Relaxed structures from a DFT study of these cases:
- solid Ga(CH2SiMe3)3 (CH2SiMe3 has SMILES C[Si](C)(C)[CH2-]); molecular crystal, 2 formula units per primitive cell, hypothetical packing copied from the In analogue
- gaseous Ga(CH2SiMe3)3 (CH2SiMe3 has SMILES C[Si](C)(C)[CH2-]); 2 formula units per primitive cell, hypothetical packing copied from the In analogue

They can include metastable forms, forms that only their symmetry keeps from distorting, and reference structures, such as a clean host or a free molecule. Many lattices were held, and may come from another functional.

The crystal (GaSi3C12H33), relaxed in rev-vdW-DF2 with the lattice free:
{"group": "P-1", "cell": {"a": 10.047, "b": 10.123, "c": 10.135, "alpha": 77.92, "beta": 73.24, "gamma": 68.62}, "sites": [["C", "2i", 0.083, 0.1158, 0.2367], ["C", "2i", 0.1592, 0.8392, 0.9091], ["C", "2i", 0.1713, 0.6802, 0.2965], ["C", "2i", 0.1863, 0.3731, 0.429], ["C", "2i", 0.1962, 0.4603, 0.1193], ["C", "2i", 0.2009, 0.9371, 0.5949], ["C", "2i", 0.2023, 0.6284, 0.7063], ["C", "2i", 0.2257, 0.2419, 0.8211], ["C", "2i", 0.4635, 0.4246, 0.2276], ["C", "2i", 0.4856, 0.33, 0.6163], ["C", "2i", 0.492, 0.8146, 0.0847], ["C", "2i", 0.4952, 0.9891, 0.2957], ["Ga", "2i", 0.4166, 0.522, 0.6804], ["H", "2i", 0.0511, 0.7136, 0.3101], ["H", "2i", 0.0714, 0.3835, 0.4358], ["H", "2i", 0.0752, 0.4956, 0.1389], ["H", "2i", 0.1012, 0.7826, 0.9992], ["H", "2i", 0.1113, 0.1346, 0.327], ["H", "2i", 0.1188, 0.9528, 0.9255], ["H", "2i", 0.1294, 0.0001, 0.2278], ["H", "2i", 0.1374, 0.1714, 0.1434], ["H", "2i", 0.153, 0.5643, 0.7967], ["H", "2i", 0.1547, 0.0498, 0.6157], ["H", "2i", 0.1661, 0.6157, 0.6178], ["H", "2i", 0.1735, 0.3391, 0.8741], ["H", "2i", 0.1747, 0.9319, 0.498], ["H", "2i", 0.1755, 0.2577, 0.7332], ["H", "2i", 0.1892, 0.4056, 0.5251], ["H", "2i", 0.1921, 0.7036, 0.3887], ["H", "2i", 0.1982, 0.1534, 0.8948], ["H", "2i", 0.2136, 0.7475, 0.2057], ["H", "2i", 0.2367, 0.5228, 0.023], ["H", "2i", 0.2386, 0.3472, 0.1013], ["H", "2i", 0.2521, 0.259, 0.4261], ["H", "2i", 0.277, 0.797, 0.9091], ["H", "2i", 0.3214, 0.9051, 0.5764], ["H", "2i", 0.3731, 0.8735, 0.1044], ["H", "2i", 0.3743, 0.0313, 0.3184], ["H", "2i", 0.3938, 0.7099, 0.4205], ["H", "2i", 0.4351, 0.3303, 0.5325], ["H", "2i", 0.4537, 0.1285, 0.0079], ["H", "2i", 0.4616, 0.9362, 0.7862], ["H", "2i", 0.4698, 0.0127, 0.6103], ["H", "2i", 0.4908, 0.2916, 0.9417], ["H", "2i", 0.4959, 0.6931, 0.7686], ["H", "2i", 0.4984, 0.5354, 0.8827], ["Si", "2i", 0.1226, 0.8196, 0.743], ["Si", "2i", 0.257, 0.4853, 0.2695], ["Si", "2i", 0.4319, 0.1944, 0.7625]]}

A free molecule (12 C, 1 Ga, 33 H and 3 Si atoms), relaxed in rev-vdW-DF2:
49
pbc="F F F"
H -1.678 1.865 -4.12
H -2.405 3.339 -3.437
H -3.293 1.796 -3.381
H 0.662 2.539 -0.563
H 0.098 3.771 -1.71
H 0.868 2.29 -2.315
H -3.6 2.12 -0.27
H -2.717 3.66 -0.38
H -2.165 2.397 0.743
H 0.326 -2.554 3.514
H -0.744 -3.024 2.176
H -1.351 -3.043 3.847
H -3.729 -1.143 2.966
H -3.088 -1.193 1.309
H -3.364 0.372 2.106
H -0.268 0.106 5.121
H -1.611 1.156 4.614
H -1.951 -0.422 5.366
H 2.745 1.074 -0.363
H 3.737 -0.025 0.621
H 4.379 0.634 -0.901
H 1.851 -1.557 -3.65
H 3.095 -0.286 -3.64
H 1.458 0.065 -3.04
H 4.488 -2.87 -0.516
H 5.005 -2.145 -2.058
H 3.773 -3.43 -2.045
H -1.085 -0.498 -2.341
H -2.351 -0.389 -1.1
H 0.924 0.162 2.226
H -0.397 1.269 1.757
H 1.636 -2.392 0.522
H 0.835 -2.725 -1.042
Ga -0.066 -0.569 -0.005
C -2.294 2.252 -3.292
C 0.184 2.685 -1.547
C -2.595 2.572 -0.256
C -0.709 -2.492 3.141
C -3.019 -0.662 2.273
C -1.275 0.108 4.674
C 3.47 0.245 -0.414
C 2.246 -0.704 -3.075
C 4.136 -2.54 -1.507
C -1.357 -0.003 -1.393
C -0.099 0.207 1.81
C 1.296 -1.934 -0.424
Si -1.512 1.856 -1.623
Si -1.267 -0.698 2.971
Si 2.779 -1.242 -1.348

A free molecule (12 C, 1 Ga, 33 H and 3 Si atoms), relaxed in rev-vdW-DF2:
49
pbc="F F F"
H -2.374 -3.13 -0.838
H -0.927 -2.91 -1.847
H -2.474 -3.356 -2.6
H -1.945 0.766 -3.804
H -2.18 -0.849 -4.512
H -0.648 -0.445 -3.706
H -4.785 -1.107 -1.131
H -4.767 -1.33 -2.898
H -4.629 0.303 -2.203
H 3.633 2.684 1.575
H 4.091 1.5 0.329
H 2.806 1.111 1.493
H 0.88 4.226 1.336
H 0.073 2.645 1.363
H -0.25 3.784 0.036
H 3.63 3.668 -1.873
H 2.072 4.521 -1.97
H 3.176 4.838 -0.61
H -1.883 -2.17 1.662
H -0.962 -3.689 1.732
H -1.467 -2.884 3.236
H 1.133 0.536 3.128
H -0.122 -0.226 4.128
H -0.559 0.504 2.57
H 1.44 -2.867 4.288
H 2.748 -2.157 3.311
H 1.994 -3.686 2.807
H -2.171 -0.26 0.339
H -2 1.144 -0.752
H 2.181 0.835 -1.929
H 0.699 1.789 -2.231
H 0.965 -2.436 -0.068
H 2.225 -1.305 0.467
Ga 0.241 -0.042 -0.516
C -2.016 -2.743 -1.806
C -1.741 -0.308 -3.658
C -4.331 -0.749 -2.069
C 3.237 1.921 0.884
C 0.538 3.393 0.7
C 2.786 4.05 -1.276
C -1.096 -2.707 2.214
C 0.219 -0.08 3.09
C 1.791 -2.701 3.256
C -1.726 0.083 -0.612
C 1.32 1.326 -1.443
C 1.137 -1.493 0.484
Si -2.455 -0.922 -2.024
Si 1.967 2.665 -0.294
Si 0.523 -1.741 2.244
